Relaxed structures from a DFT study of the etch step (*Ge)2(*GeH)GeH + CF3(g) → (*Ge)2(*GeH)Ge• + CHF3(g) (CF3• taking H) on Ge(100)-(2×1), with one H on each dimer atom

They can include metastable forms, forms that only their symmetry keeps from distorting, and reference structures, such as a clean host or a free molecule. Many lattices were held, and may come from another functional. Learned potentials proposed many of the starting structures, and made any amorphous part.

A slab (56 Ge and 24 H atoms), relaxed in r2SCAN+rVV10 with the first 32 atoms held:
80
Lattice="11.3135 0 0 0 11.3135 0 0 0 27.5" pbc="T T F"
H 3.677 0.849 6.007
H 9.331 0.846 6
H 4.808 1.98 6.007
H 10.467 1.982 6
H 0.846 3.674 6
H 6.505 3.677 6.007
H 1.982 4.811 6
H 7.637 4.808 6.007
H 3.674 6.503 6
H 9.334 6.505 6.007
H 4.811 7.639 6
H 10.465 7.637 6.007
H 0.849 9.334 6.007
H 6.503 9.331 6
H 1.98 10.465 6.007
H 7.639 10.467 6
Ge 2.828 0 6.937
Ge 8.485 0 6.937
Ge 0 2.828 6.937
Ge 5.657 2.828 6.937
Ge 2.828 5.657 6.937
Ge 8.485 5.657 6.937
Ge 0 8.485 6.937
Ge 5.657 8.485 6.937
Ge 1.414 1.414 8.352
Ge 7.071 1.414 8.352
Ge 4.243 4.243 8.352
Ge 9.899 4.243 8.352
Ge 1.414 7.071 8.352
Ge 7.071 7.071 8.352
Ge 4.243 9.899 8.352
Ge 9.899 9.899 8.352
Ge 11.29 0.023 9.761
Ge 2.808 2.848 9.763
Ge 8.507 2.806 9.763
Ge 0.026 5.631 9.761
Ge 5.633 5.68 9.762
Ge 2.851 8.463 9.764
Ge 8.463 8.506 9.764
Ge 5.681 11.288 9.761
Ge 4.245 1.409 11.092
Ge 7.067 4.24 11.093
Ge 9.901 7.066 11.09
Ge 1.414 9.901 11.092
Ge 9.898 1.413 11.262
Ge 1.416 4.238 11.263
Ge 4.242 7.068 11.265
Ge 7.071 9.898 11.265
Ge 5.657 2.823 12.461
Ge 8.487 5.651 12.456
Ge 0 8.482 12.455
Ge 2.832 11.309 12.461
Ge 0.003 2.822 12.727
Ge 2.83 5.652 12.728
Ge 5.659 8.48 12.729
Ge 8.486 11.312 12.727
Ge 1.498 1.327 14.021
Ge 6.989 1.491 14.023
Ge 4.328 4.158 14.022
Ge 9.822 4.32 14.017
Ge 7.154 6.98 14.019
Ge 1.334 7.15 14.018
Ge 9.981 9.813 14.017
Ge 4.165 9.976 14.023
Ge 5.129 0.525 15.289
Ge 3.361 2.294 15.284
Ge 7.959 3.354 15.28
Ge 6.191 5.119 15.285
Ge 10.785 6.183 15.281
Ge 9.016 7.949 15.279
Ge 2.299 9.012 15.283
Ge 0.529 10.778 15.282
H 5.51 0.146 16.74
H 2.979 2.676 16.733
H 8.342 2.976 16.73
H 5.814 5.5 16.729
H 11.166 5.804 16.731
H 8.635 8.332 16.728
H 2.678 8.631 16.734
H 0.146 11.16 16.732

A slab (1 C, 3 F, 56 Ge and 24 H atoms, net moment 1 μB), relaxed in r2SCAN+rVV10 with the first 32 atoms held:
84
Lattice="11.3135 0 0 0 11.3135 0 0 0 27.5" pbc="T T F"
H 3.677 0.849 6.007
H 9.331 0.846 6
H 4.808 1.98 6.007
H 10.467 1.982 6
H 0.846 3.674 6
H 6.505 3.677 6.007
H 1.982 4.811 6
H 7.637 4.808 6.007
H 3.674 6.503 6
H 9.334 6.505 6.007
H 4.811 7.639 6
H 10.465 7.637 6.007
H 0.849 9.334 6.007
H 6.503 9.331 6
H 1.98 10.465 6.007
H 7.639 10.467 6
Ge 2.828 0 6.937
Ge 8.485 0 6.937
Ge 0 2.828 6.937
Ge 5.657 2.828 6.937
Ge 2.828 5.657 6.937
Ge 8.485 5.657 6.937
Ge 0 8.485 6.937
Ge 5.657 8.485 6.937
Ge 1.414 1.414 8.352
Ge 7.071 1.414 8.352
Ge 4.243 4.243 8.352
Ge 9.899 4.243 8.352
Ge 1.414 7.071 8.352
Ge 7.071 7.071 8.352
Ge 4.243 9.899 8.352
Ge 9.899 9.899 8.352
Ge 11.289 0.024 9.762
Ge 2.81 2.848 9.764
Ge 8.507 2.806 9.764
Ge 0.022 5.634 9.762
Ge 5.633 5.681 9.763
Ge 2.851 8.463 9.763
Ge 8.466 8.504 9.764
Ge 5.68 11.291 9.763
Ge 4.244 1.414 11.098
Ge 7.068 4.245 11.094
Ge 9.9 7.069 11.098
Ge 1.414 9.9 11.09
Ge 9.899 1.414 11.265
Ge 1.416 4.241 11.26
Ge 4.243 7.072 11.265
Ge 7.072 9.897 11.261
Ge 5.667 2.828 12.467
Ge 8.484 5.646 12.465
Ge 0.002 8.487 12.459
Ge 2.828 11.312 12.458
Ge 0.004 2.829 12.724
Ge 2.826 5.659 12.725
Ge 5.655 8.488 12.727
Ge 8.485 11.309 12.725
Ge 1.496 1.332 14.016
Ge 6.993 1.486 14.026
Ge 4.326 4.174 14.024
Ge 9.827 4.321 14.022
Ge 7.142 6.991 14.025
Ge 1.331 7.153 14.023
Ge 9.982 9.818 14.019
Ge 4.161 9.984 14.021
Ge 5.125 0.531 15.288
Ge 3.356 2.3 15.277
Ge 7.967 3.348 15.279
Ge 6.191 5.13 15.314
Ge 10.782 6.187 15.286
Ge 9.015 7.956 15.279
Ge 2.295 9.023 15.281
Ge 0.527 10.788 15.282
H 5.503 0.15 16.737
H 2.964 2.681 16.723
H 8.353 2.962 16.725
H 11.157 5.802 16.735
H 8.635 8.34 16.726
H 2.673 8.656 16.733
H 0.153 11.159 16.736
H 3.328 5.843 16.795
C 3.351 5.919 17.887
F 4.169 6.907 18.274
F 3.791 4.776 18.43
F 2.127 6.171 18.37

A slab (56 Ge and 23 H atoms, net moment 1 μB), relaxed in r2SCAN+rVV10 with the first 32 atoms held:
79
Lattice="11.3135 0 0 0 11.3135 0 0 0 27.5" pbc="T T F"
H 3.677 0.849 6.007
H 9.331 0.846 6
H 4.808 1.98 6.007
H 10.467 1.982 6
H 0.846 3.674 6
H 6.505 3.677 6.007
H 1.982 4.811 6
H 7.637 4.808 6.007
H 3.674 6.503 6
H 9.334 6.505 6.007
H 4.811 7.639 6
H 10.465 7.637 6.007
H 0.849 9.334 6.007
H 6.503 9.331 6
H 1.98 10.465 6.007
H 7.639 10.467 6
Ge 2.828 0 6.937
Ge 8.485 0 6.937
Ge 0 2.828 6.937
Ge 5.657 2.828 6.937
Ge 2.828 5.657 6.937
Ge 8.485 5.657 6.937
Ge 0 8.485 6.937
Ge 5.657 8.485 6.937
Ge 1.414 1.414 8.352
Ge 7.071 1.414 8.352
Ge 4.243 4.243 8.352
Ge 9.899 4.243 8.352
Ge 1.414 7.071 8.352
Ge 7.071 7.071 8.352
Ge 4.243 9.899 8.352
Ge 9.899 9.899 8.352
Ge 11.291 0.023 9.761
Ge 8.508 2.805 9.763
Ge 2.807 2.851 9.764
Ge 0.022 5.633 9.763
Ge 5.633 5.68 9.762
Ge 2.851 8.462 9.762
Ge 8.463 8.506 9.764
Ge 5.681 11.292 9.763
Ge 4.242 1.415 11.098
Ge 7.069 4.244 11.092
Ge 9.899 7.072 11.097
Ge 1.414 9.9 11.09
Ge 9.9 1.414 11.263
Ge 1.414 4.242 11.263
Ge 4.242 7.071 11.263
Ge 7.072 9.899 11.262
Ge 5.667 2.829 12.466
Ge 8.485 5.646 12.465
Ge 0.001 8.487 12.459
Ge 2.827 11.312 12.459
Ge 0.002 2.827 12.726
Ge 2.826 5.66 12.726
Ge 5.655 8.487 12.725
Ge 8.487 11.311 12.726
Ge 1.494 1.33 14.019
Ge 6.993 1.488 14.027
Ge 4.322 4.173 14.026
Ge 9.826 4.321 14.027
Ge 7.141 6.991 14.025
Ge 1.332 7.154 14.021
Ge 9.984 9.819 14.019
Ge 4.161 9.982 14.02
Ge 5.124 0.531 15.286
Ge 3.355 2.301 15.277
Ge 7.962 3.351 15.286
Ge 6.182 5.132 15.315
Ge 10.783 6.19 15.285
Ge 9.013 7.958 15.276
Ge 2.3 9.015 15.284
Ge 0.531 10.783 15.285
H 5.501 0.15 16.736
H 2.972 2.68 16.726
H 8.356 2.958 16.729
H 11.163 5.813 16.736
H 8.632 8.342 16.725
H 2.682 8.633 16.733
H 0.149 11.164 16.734
